Relaxed structures from a DFT study of the reaction PH3(g) + H* → PH2* + H2(g) (exchange with a surface group; the two bonds swap partners) at a surface Si atom on H-covered Si(001)-2×1, with one P atom just under the site

They can include metastable forms and reference structures, such as a clean host or a free molecule. Learned potentials proposed many of the starting structures, and made any amorphous part.

A slab (H51P2Si111, net moment 1 μB), relaxed in r2SCAN+rVV10 with the first 64 atoms held:
164
Lattice="15.3748 0 0 0 15.3748 0 0 0 27.5" pbc="T T F"
H 1.922 0.789 6
H 5.766 0.789 6
H 9.609 0.789 6
H 13.453 0.789 6
H 1.922 3.055 6
H 5.766 3.055 6
H 9.609 3.055 6
H 13.453 3.055 6
H 1.922 4.633 6
H 5.766 4.633 6
H 9.609 4.633 6
H 13.453 4.633 6
H 1.922 6.899 6
H 5.766 6.899 6
H 9.609 6.899 6
H 13.453 6.899 6
H 1.922 8.476 6
H 5.766 8.476 6
H 9.609 8.476 6
H 13.453 8.476 6
H 1.922 10.742 6
H 5.766 10.742 6
H 9.609 10.742 6
H 13.453 10.742 6
H 1.922 12.32 6
H 5.766 12.32 6
H 9.609 12.32 6
H 13.453 12.32 6
H 1.922 14.586 6
H 5.766 14.586 6
H 9.609 14.586 6
H 13.453 14.586 6
Si 1.922 1.922 6.968
Si 5.766 1.922 6.968
Si 9.609 1.922 6.968
Si 13.453 1.922 6.968
Si 1.922 5.766 6.968
Si 5.766 5.766 6.968
Si 9.609 5.766 6.968
Si 13.453 5.766 6.968
Si 1.922 9.609 6.968
Si 5.766 9.609 6.968
Si 9.609 9.609 6.968
Si 13.453 9.609 6.968
Si 1.922 13.453 6.968
Si 5.766 13.453 6.968
Si 9.609 13.453 6.968
Si 13.453 13.453 6.968
Si 0 1.922 8.327
Si 3.844 1.922 8.327
Si 7.687 1.922 8.327
Si 11.531 1.922 8.327
Si 0 5.766 8.327
Si 3.844 5.766 8.327
Si 7.687 5.766 8.327
Si 11.531 5.766 8.327
Si 0 9.609 8.327
Si 3.844 9.609 8.327
Si 7.687 9.609 8.327
Si 11.531 9.609 8.327
Si 0 13.453 8.327
Si 3.844 13.453 8.327
Si 7.687 13.453 8.327
Si 11.531 13.453 8.327
Si 11.563 -0.001 9.684
Si 15.335 0 9.685
Si 3.875 3.847 9.683
Si 7.661 3.843 9.673
Si 11.567 3.847 9.687
Si 15.345 3.845 9.687
Si 3.874 7.684 9.683
Si 7.661 7.689 9.672
Si 11.567 7.684 9.687
Si 15.344 7.686 9.686
Si 3.872 11.533 9.68
Si 7.655 11.533 9.68
Si 11.563 11.532 9.684
Si 15.337 11.531 9.685
Si 3.871 15.372 9.68
Si 7.656 15.372 9.679
Si 1.926 3.845 10.962
Si 9.604 3.824 10.956
Si 1.925 7.686 10.961
Si 9.604 7.709 10.954
Si 1.919 11.533 10.953
Si 9.607 11.546 10.953
Si 1.917 15.372 10.953
Si 9.607 15.361 10.953
Si 13.448 0 11.131
Si 5.78 3.826 11.108
Si 13.456 3.846 11.129
Si 5.779 7.706 11.107
Si 13.455 7.684 11.13
Si 5.763 11.543 11.111
Si 13.449 11.532 11.129
Si 5.762 15.359 11.108
Si 9.652 5.767 12.225
Si 9.604 9.628 12.25
Si 1.919 1.918 12.267
Si 9.605 1.904 12.25
Si 1.949 5.766 12.28
Si 1.919 9.613 12.267
Si 1.917 13.453 12.27
Si 9.604 13.453 12.272
Si 5.756 1.902 12.496
Si 13.446 1.927 12.533
Si 5.784 5.767 12.468
Si 13.468 5.763 12.533
Si 5.755 9.626 12.502
Si 13.446 9.606 12.529
Si 5.767 13.452 12.521
Si 13.443 13.453 12.531
P 7.837 5.769 13.632
Si 3.74 1.909 13.747
Si 7.781 1.901 13.717
Si 7.784 9.628 13.721
Si 0.112 1.921 13.767
Si 11.398 1.915 13.756
Si 0.131 5.764 13.789
Si 3.782 5.768 13.778
Si 11.427 5.765 13.779
Si 0.11 9.609 13.764
Si 3.736 9.619 13.752
Si 11.399 9.617 13.752
Si 0.105 13.453 13.764
Si 3.735 13.452 13.757
Si 7.793 13.453 13.763
Si 11.409 13.453 13.769
Si 8.368 3.858 14.834
Si 8.384 7.674 14.842
Si 10.752 3.839 14.934
Si 10.772 7.694 14.94
Si 8.397 0.008 14.968
Si 10.796 0.002 14.975
Si 0.765 3.835 14.98
Si 3.169 3.832 14.97
Si 0.746 7.695 14.985
Si 3.154 7.698 14.978
Si 0.719 11.531 14.981
Si 3.127 11.534 14.979
Si 8.397 11.523 14.969
Si 10.796 11.528 14.973
Si 0.722 15.373 14.982
Si 3.13 15.371 14.978
H 7.725 4.082 16.162
H 7.738 7.45 16.168
H 0.191 0.002 16.378
H 3.67 0.004 16.37
H 7.843 0.024 16.355
H 11.335 0.017 16.368
H 0.293 3.808 16.396
H 3.701 3.823 16.365
H 11.166 3.833 16.368
H 0.239 7.718 16.388
H 3.69 7.708 16.372
H 11.219 7.702 16.363
H 0.188 11.527 16.377
H 3.667 11.528 16.371
H 7.843 11.507 16.355
H 11.336 11.514 16.366
P 13.409 5.4 17.175
H 13.417 4.084 17.701
H 12.361 5.834 18.027
H 14.438 5.851 18.044

A slab (H51P2Si111, net moment 1 μB), relaxed in r2SCAN+rVV10 with the first 64 atoms held:
164
Lattice="15.3748 0 0 0 15.3748 0 0 0 27.5" pbc="T T F"
H 1.922 0.789 6
H 5.766 0.789 6
H 9.609 0.789 6
H 13.453 0.789 6
H 1.922 3.055 6
H 5.766 3.055 6
H 9.609 3.055 6
H 13.453 3.055 6
H 1.922 4.633 6
H 5.766 4.633 6
H 9.609 4.633 6
H 13.453 4.633 6
H 1.922 6.899 6
H 5.766 6.899 6
H 9.609 6.899 6
H 13.453 6.899 6
H 1.922 8.476 6
H 5.766 8.476 6
H 9.609 8.476 6
H 13.453 8.476 6
H 1.922 10.742 6
H 5.766 10.742 6
H 9.609 10.742 6
H 13.453 10.742 6
H 1.922 12.32 6
H 5.766 12.32 6
H 9.609 12.32 6
H 13.453 12.32 6
H 1.922 14.586 6
H 5.766 14.586 6
H 9.609 14.586 6
H 13.453 14.586 6
Si 1.922 1.922 6.968
Si 5.766 1.922 6.968
Si 9.609 1.922 6.968
Si 13.453 1.922 6.968
Si 1.922 5.766 6.968
Si 5.766 5.766 6.968
Si 9.609 5.766 6.968
Si 13.453 5.766 6.968
Si 1.922 9.609 6.968
Si 5.766 9.609 6.968
Si 9.609 9.609 6.968
Si 13.453 9.609 6.968
Si 1.922 13.453 6.968
Si 5.766 13.453 6.968
Si 9.609 13.453 6.968
Si 13.453 13.453 6.968
Si 0 1.922 8.327
Si 3.844 1.922 8.327
Si 7.687 1.922 8.327
Si 11.531 1.922 8.327
Si 0 5.766 8.327
Si 3.844 5.766 8.327
Si 7.687 5.766 8.327
Si 11.531 5.766 8.327
Si 0 9.609 8.327
Si 3.844 9.609 8.327
Si 7.687 9.609 8.327
Si 11.531 9.609 8.327
Si 0 13.453 8.327
Si 3.844 13.453 8.327
Si 7.687 13.453 8.327
Si 11.531 13.453 8.327
Si 11.562 -0.001 9.684
Si 15.336 0 9.684
Si 3.877 3.846 9.683
Si 7.659 3.843 9.674
Si 11.566 3.846 9.684
Si 15.347 3.845 9.685
Si 3.876 7.684 9.684
Si 7.658 7.689 9.674
Si 11.565 7.684 9.685
Si 15.347 7.686 9.684
Si 3.873 11.533 9.681
Si 7.655 11.533 9.682
Si 11.562 11.532 9.684
Si 15.337 11.531 9.684
Si 3.872 15.373 9.682
Si 7.655 15.373 9.682
Si 1.928 3.843 10.961
Si 9.602 3.821 10.954
Si 1.927 7.687 10.961
Si 9.602 7.71 10.954
Si 1.918 11.533 10.953
Si 9.607 11.545 10.955
Si 1.917 15.372 10.953
Si 9.607 15.362 10.955
Si 5.779 3.828 11.114
Si 13.456 3.841 11.121
Si 5.779 7.702 11.115
Si 13.456 7.691 11.121
Si 5.763 11.542 11.115
Si 13.449 11.534 11.126
Si 5.763 15.363 11.114
Si 13.448 15.372 11.127
Si 9.644 5.766 12.219
Si 1.916 1.917 12.267
Si 9.607 1.905 12.254
Si 1.959 5.765 12.277
Si 1.917 9.614 12.267
Si 9.607 9.627 12.253
Si 1.917 13.453 12.27
Si 9.604 13.453 12.272
Si 5.756 1.908 12.508
Si 13.446 1.923 12.526
Si 5.782 5.765 12.485
Si 13.47 5.766 12.508
Si 5.757 9.623 12.509
Si 13.447 9.609 12.525
Si 5.766 13.452 12.524
Si 13.444 13.453 12.529
P 7.843 5.766 13.648
Si 7.788 1.907 13.727
Si 11.431 5.766 13.749
Si 7.788 9.625 13.728
Si 0.107 1.921 13.764
Si 3.732 1.912 13.752
Si 11.404 1.915 13.755
Si 0.13 5.765 13.762
Si 3.776 5.764 13.801
Si 0.107 9.61 13.763
Si 3.732 9.619 13.753
Si 11.405 9.617 13.754
Si 0.104 13.453 13.763
Si 3.733 13.452 13.759
Si 7.794 13.453 13.765
Si 11.411 13.453 13.768
Si 8.4 3.858 14.85
Si 8.405 7.674 14.85
Si 10.79 3.847 14.935
Si 10.794 7.685 14.935
Si 0.717 -0.001 14.981
Si 8.401 0.008 14.971
Si 10.801 0.002 14.975
Si 0.728 3.841 14.98
Si 3.137 3.825 14.984
Si 0.727 7.689 14.979
Si 3.135 7.704 14.982
Si 0.716 11.532 14.981
Si 3.124 11.534 14.98
Si 8.401 11.524 14.972
Si 10.8 11.529 14.975
Si 3.125 15.372 14.979
H 7.764 4.077 16.18
H 7.776 7.453 16.183
H 0.184 0.002 16.376
H 3.664 0.005 16.372
H 7.85 0.022 16.359
H 11.342 0.014 16.367
H 0.2 3.847 16.377
H 3.662 3.794 16.381
H 11.256 3.873 16.353
H 0.2 7.683 16.376
H 3.654 7.738 16.381
H 11.26 7.659 16.353
H 0.184 11.528 16.376
H 3.664 11.527 16.372
H 7.849 11.509 16.359
H 11.341 11.517 16.367
H 5.667 5.834 16.607
P 5.359 5.893 17.992
H 5.987 7.157 18.15
H 6.534 5.184 18.356

A slab (H51P2Si111, net moment 1 μB), relaxed in r2SCAN+rVV10 with the first 64 atoms held:
164
Lattice="15.3748 0 0 0 15.3748 0 0 0 27.5" pbc="T T F"
H 1.922 0.789 6
H 5.766 0.789 6
H 9.609 0.789 6
H 13.453 0.789 6
H 1.922 3.055 6
H 5.766 3.055 6
H 9.609 3.055 6
H 13.453 3.055 6
H 1.922 4.633 6
H 5.766 4.633 6
H 9.609 4.633 6
H 13.453 4.633 6
H 1.922 6.899 6
H 5.766 6.899 6
H 9.609 6.899 6
H 13.453 6.899 6
H 1.922 8.476 6
H 5.766 8.476 6
H 9.609 8.476 6
H 13.453 8.476 6
H 1.922 10.742 6
H 5.766 10.742 6
H 9.609 10.742 6
H 13.453 10.742 6
H 1.922 12.32 6
H 5.766 12.32 6
H 9.609 12.32 6
H 13.453 12.32 6
H 1.922 14.586 6
H 5.766 14.586 6
H 9.609 14.586 6
H 13.453 14.586 6
Si 1.922 1.922 6.968
Si 5.766 1.922 6.968
Si 9.609 1.922 6.968
Si 13.453 1.922 6.968
Si 1.922 5.766 6.968
Si 5.766 5.766 6.968
Si 9.609 5.766 6.968
Si 13.453 5.766 6.968
Si 1.922 9.609 6.968
Si 5.766 9.609 6.968
Si 9.609 9.609 6.968
Si 13.453 9.609 6.968
Si 1.922 13.453 6.968
Si 5.766 13.453 6.968
Si 9.609 13.453 6.968
Si 13.453 13.453 6.968
Si 0 1.922 8.327
Si 3.844 1.922 8.327
Si 7.687 1.922 8.327
Si 11.531 1.922 8.327
Si 0 5.766 8.327
Si 3.844 5.766 8.327
Si 7.687 5.766 8.327
Si 11.531 5.766 8.327
Si 0 9.609 8.327
Si 3.844 9.609 8.327
Si 7.687 9.609 8.327
Si 11.531 9.609 8.327
Si 0 13.453 8.327
Si 3.844 13.453 8.327
Si 7.687 13.453 8.327
Si 11.531 13.453 8.327
Si 15.337 0 9.684
Si 3.877 3.846 9.684
Si 7.659 3.843 9.674
Si 11.565 3.847 9.685
Si 15.347 3.845 9.684
Si 3.876 7.684 9.685
Si 7.658 7.688 9.674
Si 11.564 7.684 9.685
Si 15.346 7.686 9.684
Si 3.873 11.533 9.681
Si 7.655 11.533 9.682
Si 11.562 11.533 9.683
Si 15.337 11.532 9.684
Si 3.872 15.373 9.682
Si 7.655 15.373 9.682
Si 11.562 15.373 9.683
Si 1.928 3.843 10.96
Si 9.602 3.822 10.955
Si 1.927 7.688 10.96
Si 9.601 7.708 10.956
Si 1.919 11.534 10.953
Si 9.607 11.544 10.955
Si 1.918 15.373 10.954
Si 9.608 15.361 10.954
Si 5.779 3.829 11.115
Si 13.456 3.841 11.12
Si 5.779 7.701 11.115
Si 13.455 7.69 11.12
Si 5.763 11.542 11.116
Si 13.449 11.534 11.126
Si 5.763 15.364 11.115
Si 13.449 15.372 11.126
Si 9.641 5.765 12.225
Si 1.919 1.918 12.268
Si 9.608 1.904 12.252
Si 1.957 5.766 12.275
Si 1.917 9.614 12.267
Si 9.607 9.626 12.253
Si 1.918 13.453 12.27
Si 9.604 13.453 12.273
Si 5.757 1.909 12.509
Si 13.447 1.922 12.525
Si 5.783 5.765 12.486
Si 13.468 5.765 12.506
Si 5.756 9.622 12.51
Si 13.446 9.61 12.523
Si 5.767 13.452 12.525
Si 13.444 13.453 12.528
Si 7.791 1.905 13.726
P 7.842 5.763 13.658
Si 7.789 9.625 13.728
Si 0.108 1.921 13.763
Si 3.733 1.913 13.755
Si 11.406 1.914 13.753
Si 0.127 5.765 13.76
Si 3.774 5.767 13.797
Si 11.432 5.764 13.752
Si 0.105 9.611 13.761
Si 3.73 9.619 13.755
Si 11.405 9.617 13.753
Si 0.104 13.453 13.762
Si 3.733 13.453 13.759
Si 7.795 13.453 13.766
Si 11.412 13.453 13.768
Si 8.406 3.849 14.856
Si 10.794 3.843 14.937
Si 8.411 7.678 14.851
Si 10.798 7.687 14.937
Si 0.717 -0.001 14.981
Si 8.403 0.008 14.971
Si 10.802 0.002 14.975
Si 0.728 3.842 14.979
Si 3.138 3.831 14.983
Si 0.723 7.69 14.975
Si 3.13 7.703 14.982
Si 0.715 11.532 14.981
Si 3.123 11.534 14.98
Si 8.401 11.523 14.972
Si 10.801 11.528 14.974
Si 3.125 15.371 14.98
H 7.773 4.06 16.188
H 7.787 7.466 16.189
H 0.183 0.001 16.376
H 3.662 0.003 16.373
H 7.852 0.024 16.359
H 11.344 0.015 16.366
H 0.2 3.847 16.375
H 3.664 3.808 16.38
H 11.264 3.867 16.354
H 0.198 7.683 16.372
H 3.644 7.728 16.382
H 11.267 7.663 16.354
H 0.182 11.53 16.375
H 3.662 11.528 16.373
H 7.849 11.507 16.36
H 11.342 11.516 16.366
H 5.606 5.877 16.616
P 5.969 5.904 17.99
H 5.801 7.31 18.079
H 4.639 5.645 18.417

A slab (H49P2Si111, net moment 1 μB), relaxed in r2SCAN+rVV10 with the first 64 atoms held:
162
Lattice="15.3748 0 0 0 15.3748 0 0 0 27.5" pbc="T T F"
H 1.922 0.789 6
H 5.766 0.789 6
H 9.609 0.789 6
H 13.453 0.789 6
H 1.922 3.055 6
H 5.766 3.055 6
H 9.609 3.055 6
H 13.453 3.055 6
H 1.922 4.633 6
H 5.766 4.633 6
H 9.609 4.633 6
H 13.453 4.633 6
H 1.922 6.899 6
H 5.766 6.899 6
H 9.609 6.899 6
H 13.453 6.899 6
H 1.922 8.476 6
H 5.766 8.476 6
H 9.609 8.476 6
H 13.453 8.476 6
H 1.922 10.742 6
H 5.766 10.742 6
H 9.609 10.742 6
H 13.453 10.742 6
H 1.922 12.32 6
H 5.766 12.32 6
H 9.609 12.32 6
H 13.453 12.32 6
H 1.922 14.586 6
H 5.766 14.586 6
H 9.609 14.586 6
H 13.453 14.586 6
Si 1.922 1.922 6.968
Si 5.766 1.922 6.968
Si 9.609 1.922 6.968
Si 13.453 1.922 6.968
Si 1.922 5.766 6.968
Si 5.766 5.766 6.968
Si 9.609 5.766 6.968
Si 13.453 5.766 6.968
Si 1.922 9.609 6.968
Si 5.766 9.609 6.968
Si 9.609 9.609 6.968
Si 13.453 9.609 6.968
Si 1.922 13.453 6.968
Si 5.766 13.453 6.968
Si 9.609 13.453 6.968
Si 13.453 13.453 6.968
Si 0 1.922 8.327
Si 3.844 1.922 8.327
Si 7.687 1.922 8.327
Si 11.531 1.922 8.327
Si 0 5.766 8.327
Si 3.844 5.766 8.327
Si 7.687 5.766 8.327
Si 11.531 5.766 8.327
Si 0 9.609 8.327
Si 3.844 9.609 8.327
Si 7.687 9.609 8.327
Si 11.531 9.609 8.327
Si 0 13.453 8.327
Si 3.844 13.453 8.327
Si 7.687 13.453 8.327
Si 11.531 13.453 8.327
Si 11.562 -0.001 9.684
Si 15.336 0 9.685
Si 3.876 3.846 9.683
Si 7.659 3.842 9.674
Si 11.566 3.846 9.684
Si 15.347 3.845 9.685
Si 3.875 7.685 9.683
Si 7.658 7.689 9.673
Si 11.567 7.685 9.684
Si 15.346 7.687 9.684
Si 3.872 11.533 9.681
Si 7.655 11.533 9.682
Si 11.563 11.533 9.684
Si 15.338 11.531 9.685
Si 3.871 15.373 9.682
Si 7.654 15.373 9.682
Si 1.917 -0.001 10.955
Si 1.928 3.843 10.961
Si 9.604 3.819 10.952
Si 1.927 7.688 10.961
Si 9.604 7.71 10.95
Si 1.919 11.532 10.955
Si 9.607 11.544 10.954
Si 9.607 15.361 10.955
Si 5.779 3.827 11.113
Si 13.456 3.841 11.122
Si 5.777 7.703 11.112
Si 13.455 7.69 11.122
Si 5.761 11.542 11.114
Si 13.449 11.533 11.128
Si 5.762 15.364 11.114
Si 13.448 15.373 11.129
Si 9.647 5.766 12.214
Si 1.918 1.919 12.27
Si 9.607 1.904 12.253
Si 1.959 5.766 12.275
Si 1.919 9.612 12.271
Si 9.609 9.625 12.251
Si 1.917 13.453 12.271
Si 9.603 13.452 12.272
Si 5.754 1.908 12.508
Si 13.446 1.924 12.529
Si 5.781 5.766 12.48
Si 13.469 5.765 12.51
Si 5.752 9.623 12.507
Si 13.446 9.608 12.527
Si 5.765 13.452 12.523
Si 13.442 13.453 12.53
P 7.845 5.769 13.632
Si 7.786 1.904 13.724
Si 7.786 9.622 13.716
Si 0.108 1.923 13.766
Si 3.733 1.915 13.758
Si 11.402 1.916 13.757
Si 0.131 5.765 13.762
Si 3.776 5.768 13.795
Si 11.429 5.766 13.751
Si 0.107 9.609 13.764
Si 3.732 9.615 13.761
Si 11.403 9.615 13.756
Si 0.104 13.453 13.764
Si 3.733 13.453 13.759
Si 7.793 13.451 13.764
Si 11.409 13.452 13.769
Si 8.392 3.861 14.839
Si 10.782 3.848 14.935
Si 8.384 7.67 14.852
Si 10.778 7.684 14.933
Si 0.717 -0.001 14.982
Si 8.399 0.006 14.97
Si 10.799 0.001 14.975
Si 0.733 3.844 14.981
Si 3.144 3.835 14.986
Si 0.73 7.689 14.979
Si 3.139 7.697 14.991
Si 0.717 11.532 14.982
Si 3.125 11.534 14.981
Si 8.397 11.519 14.966
Si 10.796 11.527 14.974
Si 3.125 15.372 14.981
H 7.745 4.082 16.166
H 0.185 0.002 16.377
H 3.663 0.002 16.374
H 7.847 0.021 16.357
H 11.339 0.013 16.368
H 3.676 3.824 16.381
H 0.204 3.852 16.378
H 11.245 3.875 16.355
H 0.198 7.68 16.374
H 3.657 7.709 16.389
H 11.231 7.657 16.356
H 0.184 11.528 16.377
H 3.663 11.531 16.374
H 7.843 11.502 16.353
H 11.334 11.515 16.368
P 7.215 7.384 16.773
H 7.673 8.61 17.33
H 8.206 6.608 17.432
